Relaxed point defects in Be2AlCuS4 (I-4)

Each is one defect in a periodic cell, named by the atoms that it adds and removes. Nearby atoms may have rearranged, and its site needn't be the most stable one. Unless it was free, the lattice is the bulk crystal's, which may come from another functional.

Ni in place of one Cu atom (Al6Be12Cu5NiS24, charge +1, atomic moments summing to 1.8 μB), loosely relaxed in r2SCAN:
48
Lattice="2.5436 -7.6307 -5.0315 2.5436 7.6307 -5.0315 7.6307 -2.5436 5.0315" pbc="T T T"
Be 5.087 -2.557 -7.521
S 3.817 -3.689 -6.3
S 6.357 -1.41 -6.295
S 3.825 1.394 -6.314
Al 5.039 -0.044 -5.071
Al 5.062 -5.066 -5.021
Be 7.6 -2.518 -4.989
S 3.695 -6.355 -3.781
S 6.479 -3.831 -3.77
S 11.604 -3.834 -3.766
S 3.67 -1.28 -3.779
S 8.764 -1.243 -3.763
S 6.446 1.235 -3.784
S 3.697 3.792 -3.783
Be 2.528 -0.017 -2.556
Cu 5.087 -7.63 -2.514
Be 2.547 -5.091 -2.531
Be 7.614 -5.092 -2.512
Cu 10.163 -2.561 -2.531
Cu 5.078 -2.544 -2.515
Be 7.625 -0.014 -2.481
Ni 5.161 2.602 -2.478
S 8.894 -9.025 -1.254
S 3.801 -3.952 -1.264
S 8.88 -3.956 -1.266
S 6.366 -1.151 -1.255
S 1.284 -1.137 -1.261
S 8.891 1.145 -1.255
S 3.803 1.16 -1.306
S 6.358 -6.232 -1.25
S 6.427 4.001 -1.191
Al 7.633 -7.623 0.002
Be 5.087 -5.074 -0.012
Be 10.156 -5.099 -0.008
Al 7.625 -2.562 -0.006
Al 2.566 -2.525 -0.035
Be 0.006 0.006 -0.007
Be 5.107 -0.006 -0.006
Be 10.155 -0.043 -0.026
Al 7.665 2.514 0.053
S 3.939 -1.271 1.247
S 9.018 -1.295 1.248
S 9.031 -6.374 1.26
S 6.22 -3.81 1.265
S 6.217 1.279 1.262
Cu 7.63 -5.087 2.514
Be 5.12 -2.506 2.489
Cu 7.626 -0.005 2.508

Ni in place of one Cu atom (Al6Be12Cu5NiS24, charge +3, atomic moments summing to 1.8 μB), relaxed in r2SCAN:
48
Lattice="2.5436 -7.6307 -5.0315 2.5436 7.6307 -5.0315 7.6307 -2.5436 5.0315" pbc="T T T"
Be 5.029 -2.498 -7.507
Be 5.085 2.536 -7.498
S 3.803 -3.681 -6.29
S 6.339 -1.394 -6.295
S 3.829 1.396 -6.257
Al 5.083 -5.056 -5.042
Be 7.606 -2.551 -5.037
Be 12.703 -2.542 -5.037
Al 5.083 -0.023 -5.02
Al 10.167 -0.014 -5.033
Be 2.538 2.534 -5.018
S 3.683 -6.339 -3.794
S 6.488 -3.823 -3.772
S 11.549 -3.808 -3.792
S 3.68 -1.273 -3.764
S 8.78 -1.298 -3.789
S 6.537 1.203 -3.749
S 3.647 3.888 -3.746
Ni 5.087 2.539 -2.65
Cu 5.078 -7.624 -2.542
Be 7.633 -5.088 -2.483
Cu 5.076 -2.561 -2.518
Cu 10.173 -2.542 -2.512
Be 7.677 -0.06 -2.473
Be 2.546 0.004 -2.514
S 8.874 -9.044 -1.263
S 6.368 -6.237 -1.255
S 8.897 -3.945 -1.25
S 6.381 -1.158 -1.258
S 1.291 -1.122 -1.258
S 8.91 1.131 -1.252
S 3.841 1.187 -1.291
S 6.332 3.903 -1.304
S 3.797 -3.95 -1.223
Be 5.105 -5.091 0.002
Be 10.162 -5.092 0.006
Al 2.542 -2.517 -0.006
Al 7.641 -2.548 -0.001
Be 5.128 0.006 -0.016
Al 7.633 2.526 -0.006
S 3.953 -1.257 1.233
S 9.033 -6.385 1.258
S 6.233 -3.81 1.254
S 9.033 -1.28 1.26
S 6.231 1.285 1.255
Cu 7.638 -5.094 2.501
Be 5.085 -2.541 2.511
Cu 7.615 -0.013 2.502

Ni in place of one Cu atom (Al6Be12Cu5NiS24, atomic moments summing to 1 μB), loosely relaxed in r2SCAN:
48
Lattice="2.5436 -7.6307 -5.0315 2.5436 7.6307 -5.0315 7.6307 -2.5436 5.0315" pbc="T T T"
Be 5.102 -2.57 -7.552
Be 5.08 2.536 -7.553
Cu 7.622 -0.005 -7.54
S 3.834 -3.696 -6.292
S 6.343 -1.414 -6.286
S 3.819 1.393 -6.301
Al 5.086 -5.102 -5.023
Be 7.624 -2.545 -5.02
Al 5.066 -0.017 -5.037
Al 10.167 -0.004 -5.03
Be 7.619 2.542 -5.033
S 3.679 -6.356 -3.773
S 11.582 -3.85 -3.771
S 6.483 -3.833 -3.769
S 3.67 -1.274 -3.775
S 8.756 -1.243 -3.765
S 6.443 1.275 -3.782
S 3.727 3.818 -3.8
Be 7.62 -5.096 -2.516
Cu 10.163 -2.554 -2.526
Cu 5.081 -2.546 -2.515
Be 2.542 -0.013 -2.515
Be 7.602 0.01 -2.51
Ni 5.083 2.549 -2.469
Cu 10.165 2.539 -2.509
Be 7.628 5.083 -2.515
S 8.884 -9.036 -1.252
S 6.363 -6.236 -1.254
S 3.801 -3.955 -1.268
S 8.883 -3.956 -1.261
S 1.276 -1.147 -1.255
S 6.364 -1.149 -1.254
S 3.796 1.118 -1.242
S 8.876 1.141 -1.249
S 6.37 3.958 -1.25
Be 10.167 -5.103 -0.007
Al 7.627 -2.554 0
Al 2.558 -2.54 -0.014
Be 5.078 -0.02 0.01
Be 10.173 -0.013 -0.002
Al 7.613 2.54 0.015
Be 10.168 5.078 0.001
S 9.024 -6.379 1.258
S 6.221 -3.808 1.26
S 3.935 -1.295 1.271
S 9.031 -1.297 1.258
S 6.217 1.271 1.267
Cu 7.629 -0.009 2.52

Ni in place of one Cu atom (Al6Be12Cu5NiS24, charge +2, atomic moments summing to 2.6 μB), relaxed in r2SCAN:
48
Lattice="2.5436 -7.6307 -5.0315 2.5436 7.6307 -5.0315 7.6307 -2.5436 5.0315" pbc="T T T"
Be 5.033 -2.503 -7.513
Be 5.086 2.538 -7.524
S 3.803 -3.684 -6.288
S 6.341 -1.396 -6.295
S 3.834 1.399 -6.262
Al 5.074 -5.062 -5.03
Be 7.606 -2.548 -5.033
Al 5.079 -0.027 -5.028
Al 10.17 -0.008 -5.03
S 3.684 -6.342 -3.785
S 6.485 -3.824 -3.771
S 11.554 -3.811 -3.788
S 3.678 -1.271 -3.766
S 8.782 -1.294 -3.785
S 6.538 1.201 -3.758
S 3.652 3.882 -3.745
Ni 5.094 2.536 -2.642
Cu 5.08 -7.625 -2.531
Be 7.629 -5.088 -2.496
Cu 5.077 -2.554 -2.516
Cu 10.174 -2.544 -2.5
Be 7.678 -0.06 -2.48
Be 2.541 0.001 -2.528
S 8.875 -9.043 -1.264
S 6.369 -6.236 -1.255
S 8.891 -3.948 -1.251
S 6.381 -1.158 -1.257
S 1.289 -1.124 -1.259
S 8.909 1.134 -1.251
S 3.832 1.185 -1.289
S 6.339 3.911 -1.299
S 3.796 -3.947 -1.23
Be 10.165 -10.169 -0.004
Be 5.111 -5.082 -0.004
Be 10.155 -5.096 0.008
Al 7.636 -2.555 0.003
Al 2.549 -2.511 -0.007
Be 5.123 0.002 -0.01
Be 10.167 -0.016 0.009
Al 7.637 2.527 -0.001
S 3.952 -1.258 1.239
S 9.031 -6.385 1.262
S 6.232 -3.808 1.261
S 9.03 -1.283 1.26
S 6.229 1.288 1.255
Cu 7.636 -5.093 2.509
Be 5.088 -2.536 2.492
Cu 7.616 -0.008 2.505

Ni in place of one Cu atom (Al16Be32Cu15NiS64, charge -1), relaxed in r2SCAN:
128
Lattice="0 -10.1742 -10.063 -10.1742 0 -10.063 10.1742 0 -10.063" pbc="T T T"
Be -0.002 -7.629 -27.656
S -1.26 -8.768 -26.409
Al -5.082 -10.167 -25.147
Al 0.015 -10.122 -25.107
Be -2.522 -7.613 -25.13
Be 2.517 -7.644 -25.129
Al -0.019 -5.136 -25.108
S -3.68 -8.918 -23.895
S 1.385 -8.869 -23.854
S -1.387 -6.389 -23.853
Be 2.523 -10.141 -22.654
Ni 0.003 -7.631 -22.656
Be -2.527 -5.116 -22.654
Be -2.515 -10.155 -22.622
Be 7.626 -10.173 -22.641
Be 2.512 -5.103 -22.623
S -6.375 -9.031 -21.381
S -1.239 -9.01 -21.428
S 3.796 -9.026 -21.382
S -3.799 -6.232 -21.382
S 1.235 -6.247 -21.429
S -1.288 -3.947 -21.387
Al -2.497 -7.647 -20.171
Al 2.492 -7.61 -20.172
Be 0.014 -5.11 -20.15
Be -5.079 -10.169 -20.119
Be 5.076 -10.163 -20.129
Be -0.017 -10.147 -20.15
Al -7.63 -7.632 -20.119
Al 7.627 -7.625 -20.12
Be -5.079 -5.094 -20.128
Be 5.076 -5.088 -20.119
Al 2.543 -2.548 -20.119
Be -0.001 0.001 -20.121
S -9.037 -8.884 -18.866
S -3.938 -8.875 -18.882
S 1.135 -8.882 -18.874
S 6.222 -8.882 -18.868
S -6.225 -6.375 -18.869
S -1.138 -6.375 -18.876
S 3.935 -6.382 -18.883
S -3.948 -3.796 -18.869
S 1.135 -3.793 -18.869
S -1.143 -1.286 -18.869
Cu 2.535 -10.169 -17.624
Cu 7.633 -10.166 -17.614
Be -5.081 -7.637 -17.612
Be -0.002 -7.629 -17.621
Be 5.077 -7.621 -17.613
Cu -2.538 -5.089 -17.624
Cu 2.545 -5.085 -17.627
Be 0.006 -2.533 -17.602
Be 5.085 -2.542 -17.607
Cu 2.542 -0.001 -17.61
S -6.345 -8.768 -16.351
S -1.261 -8.77 -16.355
S 3.826 -8.774 -16.353
S -3.83 -6.483 -16.353
S 1.258 -6.488 -16.355
S 6.342 -6.489 -16.352
S -6.347 -3.684 -16.352
S -1.259 -3.681 -16.352
S 3.826 -3.684 -16.352
S -3.83 -1.398 -16.351
S -8.918 -6.489 -16.347
S 1.247 -1.387 -16.338
Be -2.548 -7.629 -15.096
Be 2.544 -7.628 -15.096
Al -5.096 -5.09 -15.085
Al 0.001 -5.083 -15.099
Al 5.093 -5.084 -15.098
Be -7.641 -2.551 -15.088
Be 7.633 -2.553 -15.098
Be -2.536 -2.531 -15.088
Be 2.539 -2.532 -15.097
Al 5.078 0 -15.099
S -3.686 -8.919 -13.841
S 1.403 -8.92 -13.84
S -6.497 -6.338 -13.833
S -1.406 -6.338 -13.84
S 3.683 -6.339 -13.839
S -8.775 -3.835 -13.839
S -3.683 -3.827 -13.839
S 1.404 -3.831 -13.84
S 6.495 -3.836 -13.84
S -6.494 -1.257 -13.838
S -1.402 -1.248 -13.838
S 3.677 -1.248 -13.84
Cu -5.092 -7.628 -12.587
Cu -0.001 -7.628 -12.587
Cu 5.089 -7.629 -12.586
Be -2.547 -5.082 -12.575
Be 2.546 -5.083 -12.577
Cu -5.088 -2.542 -12.577
Cu -0.001 -2.539 -12.588
Cu 5.086 -2.542 -12.598
Be -7.631 -0.001 -12.575
S -1.288 -9.029 -11.319
S -3.803 -6.226 -11.318
S 1.286 -6.228 -11.318
S -6.378 -3.945 -11.317
S -1.287 -3.943 -11.318
S 3.804 -3.944 -11.319
S -8.89 -1.141 -11.318
S -3.798 -1.137 -11.316
S 1.284 -1.136 -11.325
S 6.367 -1.139 -11.32
Be -0.002 -5.083 -10.058
Al -2.546 -2.535 -10.057
Al 2.537 -2.534 -10.071
Al 7.634 -2.547 -10.071
S -1.139 -6.373 -8.803
S -3.949 -3.798 -8.805
S 1.141 -3.797 -8.805
S -6.227 -1.285 -8.806
S -1.138 -1.29 -8.806
S 3.946 -1.287 -8.807
Cu 2.54 -5.092 -7.551
Cu -2.547 0.001 -7.563
Cu -2.544 -5.083 -7.547
Be -0.009 -2.551 -7.539
Be 5.086 -2.541 -7.545
S -1.249 -3.698 -6.274
S -3.829 -1.4 -6.289
S 1.256 -1.402 -6.29
Al -0.005 0 -5.036
S -1.407 -1.253 -3.776
Cu -0.002 -2.545 -2.525
